Relaxed structures from a DFT study of an O vacancy near the interface of amorphous HfO2 on amorphous InGaZn4O7

They can include metastable forms and reference structures, such as a clean host or a free molecule. Learned potentials proposed many of the starting structures, and made any amorphous part.

A reaction's end (Ga11HHf40In11O156Zn44, charge +1), relaxed in HSE06:
263
Lattice="11 0 0 0 11 0 0 0 26.5684" pbc="T T T"
O 4.437 8.642 0.054
O 2.972 6.501 0.626
O 10.969 7.147 0.609
O 6.833 9.01 0.848
In 1.46 2.585 0.851
O 9.728 9.535 0.892
Zn 0.155 10.838 1.037
Zn 7.357 7.127 1.108
Zn 2.841 8.431 1.245
O 6.167 5.573 1.319
Zn 5.876 1.841 1.443
O 1.872 10.02 1.439
O 5.155 0.021 1.502
O 1.329 4.548 1.501
In 8.01 10.565 1.548
Zn 4.386 5.991 1.919
O 10.852 1.639 2.015
Zn 3.317 0.094 2.173
Zn 10.196 7.977 2.242
O 7.792 1.481 2.285
Zn 5.598 9.234 2.381
O 2.604 1.898 2.49
O 5.332 3.308 2.596
O 8.869 4.153 2.715
Zn 6.892 4.402 2.71
O 4.3 7.892 2.673
Ga 9.285 2.396 2.758
O 8.428 7.265 2.8
Zn 1.44 5.295 3.234
O 7.048 9.982 3.555
Zn 0.971 1.865 3.714
O 3.415 5.576 3.709
In 3.692 3.249 3.752
O 0.082 6.522 3.891
O 10.262 9.181 3.894
O 3.941 10.506 4.029
In 9.007 5.727 4.147
Ga 3.807 7.343 4.33
Zn 5.732 0.172 4.408
O 1.698 3.581 4.441
Zn 8.208 8.687 4.422
O 9.936 1.88 4.495
O 7.037 4.872 4.646
O 2.187 8.275 4.706
Zn 10.097 10.942 4.678
O 4.962 2.048 5.026
O 1.263 0.309 5.076
Ga 0.288 8.013 5.057
Ga 2.681 10.011 5.203
Zn 6.317 3.333 5.474
H 2.582 5.947 5.697
O 8.221 7.187 5.698
O 5.012 7.431 5.688
Zn 0.788 4.515 5.896
O 9.87 4.882 5.925
Zn 9.448 2.965 6.114
Zn 6.431 6.121 6.073
O 8.865 10.387 6.075
O 5.961 10.818 6.401
O 2.15 5.86 6.556
Ga 1.142 1.275 6.663
Zn 4.644 1.303 6.777
O 7.679 2.365 6.756
Ga 7.65 0.439 6.946
O 5.294 4.455 6.895
Zn 5.342 8.962 6.864
O 3.277 9.471 6.93
O 0.361 2.89 6.966
Zn 10.264 9.396 7.146
O 2.822 1.096 7.399
In 9.295 6.473 7.374
Zn 2.277 7.724 7.636
O 0.099 0.178 7.699
Zn 3.713 5.122 7.699
O 7.513 5.494 8.022
In 6.546 3.607 8.438
O 5.183 1.996 8.535
O 6.276 8.306 8.453
Ga 2.651 10.46 8.515
O 9.41 8.335 8.612
Zn 0.566 3.835 8.748
O 10.611 5.528 8.716
O 7.658 0.219 8.752
O 3.575 6.821 8.818
O 1.465 9.037 8.823
O 2.53 4.113 9.021
Zn 3.275 2.318 9.262
Ga 0.198 0.864 9.416
Zn 5.736 0.494 9.623
In 6.679 6.435 9.677
O 4.165 10.229 9.656
O 2.003 0.765 9.821
O 10.607 2.521 9.815
Zn 4.581 8.311 9.763
In 7.69 9.316 9.807
O 5.291 4.879 10.07
In 10.867 8.87 10.182
Zn 8.252 1.335 10.448
O 7.337 3.101 10.412
O 10.084 10.807 10.354
In 3.264 5.54 10.523
Ga 10.276 5.89 10.469
O 8.429 6.064 10.868
O 0.539 7.106 11.002
O 6.211 8.005 10.966
O 4.032 2.093 11.083
O 6.918 10.97 11.101
Zn 5.547 3.332 11.393
O 8.976 8.796 11.431
In 3.334 0.006 11.586
Zn 8.443 4.229 11.635
O 3.716 7.323 11.615
O 10.474 4.528 11.704
Zn 10.754 2.582 11.775
O 1.581 9.908 11.976
Zn 1.989 8.047 12.133
O 2.401 4.699 12.218
Zn 9.46 10.559 12.222
O 9.086 1.555 12.303
Zn 2.746 2.692 12.459
Zn 8.273 7.358 12.528
Ga 5.156 7.992 12.645
O 4.751 9.796 12.631
O 1.022 1.873 12.995
Zn 6.42 10.792 12.963
Zn 0.572 5.448 13.096
O 5.153 3.985 13.213
O 6.525 6.984 13.431
O 3.728 0.964 13.492
O 8.203 4.073 13.553
O 1.435 7.139 13.732
Zn 1.043 10.863 13.727
O 6.566 1.603 13.823
Zn 3.508 4.964 13.847
Ga 8.297 2.249 13.882
O 9.553 6.642 13.868
O 10.199 9.947 13.88
Zn 6.522 5.055 13.987
Zn 10.745 8.097 14.332
O 7.197 9.553 14.28
O 2.943 3.151 14.477
O 10.941 4.28 14.65
O 4.507 8.128 14.636
Zn 4.076 10.266 14.614
Hf 4.827 2.206 14.723
O 2.207 9.72 14.92
Hf 1.1 2.672 15.023
O 9.343 1.524 15.203
Hf 9.29 5.256 15.368
Hf 2.566 7.706 15.421
Hf 8.757 10.298 15.393
O 3.063 5.747 15.535
Hf 6.527 7.822 15.532
O 0.977 0.827 15.601
O 7.282 5.876 15.622
O 4.777 0.665 16.041
O 5.084 3.765 16.067
O 0.641 7.893 16.139
O 8.479 8.324 16.13
O 8.207 3.748 16.237
O 7.55 0.448 16.545
O 10.275 9.963 16.621
O 1.795 3.294 16.837
Hf 1.329 10.268 16.89
O 5.408 6.571 17.017
O 5.853 9.098 16.974
Hf 8.739 2.056 17.24
Hf 3.364 4.594 17.202
O 9.829 6.011 17.15
O 2.909 8.739 17.191
Hf 6.602 4.703 17.387
Hf 10.12 8.018 17.485
Hf 5.864 0.054 17.68
O 1.954 0.693 18.089
O 10.243 3.488 18.08
Hf 4.488 7.911 18.191
O 10.168 1.007 18.296
O 7.252 2.857 18.337
O 3.002 6.216 18.364
Hf 0.903 2.286 18.537
O 4.9 4.252 18.527
O 0.356 9.375 18.651
O 7.688 5.801 18.755
O 8.766 8.659 18.924
O 7.514 0.288 19.007
O 4.755 9.862 18.973
O 5.097 1.474 19.216
O 2.339 3.794 19.206
Hf 9.558 5.081 19.204
O 0.319 6.853 19.349
Hf 9.37 10.596 19.587
O 5.647 7.414 19.838
Hf 4.196 3.211 20.115
Hf 1.861 5.673 20.104
Hf 7.216 1.979 20.322
Hf 7.675 7.668 20.29
O 8.657 3.625 20.391
Hf 1.08 8.756 20.389
O 0.637 1.989 20.538
O 2.763 7.559 20.647
O 2.409 10.294 20.594
Hf 4.367 10.957 20.562
O 10.953 4.663 20.747
O 8.994 1.119 20.849
O 9.005 6.392 20.928
O 5.908 3.403 21.118
O 10.889 10.328 21.065
O 3.343 1.649 21.196
O 3.566 4.965 21.208
O 8.366 9.51 21.293
O 6.173 0.512 21.427
Hf 10.016 2.73 21.591
Hf 4.709 7.385 21.675
Hf 1.591 0.707 21.858
O 4.748 9.435 21.89
O 10.968 7.978 22.094
O 6.741 7.965 22.152
O 1.411 5.941 22.333
Hf 10.237 5.888 22.462
O 7.872 2.54 22.668
O 5.745 5.886 22.653
Hf 6.644 10.023 22.687
Hf 9.919 9.865 22.875
O 10.85 1.151 22.959
O 1.74 3.248 22.966
Hf 6.552 4.077 22.969
O 1.617 9.731 23.041
O 10.317 3.946 23.217
Hf 2.954 4.67 23.151
O 8.295 5.499 23.427
O 3.578 7.319 23.366
Hf 1.544 7.709 23.491
O 4.633 3.493 23.636
O 8.306 10.889 23.556
O 2.364 1.004 23.802
O 8.862 8.281 23.813
Hf 7.148 7.085 24.1
O 5.747 0.623 24.24
Hf 0.553 2.475 24.499
O 10.98 6.73 24.533
O 6.103 8.912 24.472
Hf 7.777 1.52 24.632
O 2.466 5.706 24.85
O 10.79 9.688 24.777
Hf 4.069 1.903 24.864
Zn 9.158 4.148 24.905
O 7.196 3.589 24.958
Hf 1.85 10.45 25.027
O 9.557 2.12 25.112
O 5.631 6.131 25.253
O 2.153 8.421 25.312
Hf 3.946 7.167 25.433
O 2.412 2.935 25.601
O 3.686 0.044 25.749
Hf 9.863 8.116 25.682
O 0.014 4.113 25.779
O 8.218 6.989 25.921
Hf 5.596 10.22 26.008
O 0.833 0.921 26.058
O 7.304 0.423 26.302
Zn 5.933 4.417 26.252
O 5.114 2.636 26.386
Hf 1.095 5.684 26.396
